Relaxed surfaces of KLa3Te4 (R-3m)

Miller indices refer to the conventional cell with roughly a = 4.6 Å, c = 47.4 Å. A slab's termination, or an adsorbate's site, needn't be the most stable one. Unless it was free, the lattice is the bulk crystal's, which may come from another functional.

A (0001) slab with K beyond the crystal's formula (K2La3Te4), relaxed in r2SCAN:
9
Lattice="4.6463 0 0 -2.3232 4.0238 0 0 0 31.2993" pbc="T T F"
K 0 0 8.01
Te 2.323 1.341 10.104
La 0 2.683 11.969
Te 0 0 13.797
La 2.323 1.341 15.65
Te 0 2.683 17.503
La 0 0 19.33
Te 2.323 1.341 21.195
K 0 2.683 23.289

A (0001) slab with La3Te4 beyond the crystal's formula (KLa6Te8), relaxed in r2SCAN:
15
Lattice="4.6463 0 0 -2.3232 4.0238 0 0 0 42.3375" pbc="T T F"
Te 0 0 7.797
La 2.323 1.341 9.377
Te 0 2.683 11.449
La 0 0 13.372
Te 2.323 1.341 15.2
La 0 2.683 17.067
Te 0 0 18.87
K 2.323 1.341 21.169
Te 0 2.683 23.467
La 0 0 25.271
Te 2.323 1.341 27.138
La 0 2.683 28.966
Te 0 0 30.889
La 2.323 1.341 32.96
Te 0 2.683 34.54

A (0001) slab with LaTe2 beyond the crystal's formula (KLa4Te6), relaxed in r2SCAN:
11
Lattice="4.6463 0 0 -2.3232 4.0238 0 0 0 35.0225" pbc="T T F"
Te 0 0 7.815
La 2.323 1.341 9.402
Te 0 2.683 11.491
La 0 0 13.419
Te 2.323 1.341 15.204
K 0 2.683 17.511
Te 0 0 19.818
La 2.323 1.341 21.604
Te 0 2.683 23.531
La 0 0 25.62
Te 2.323 1.341 27.208
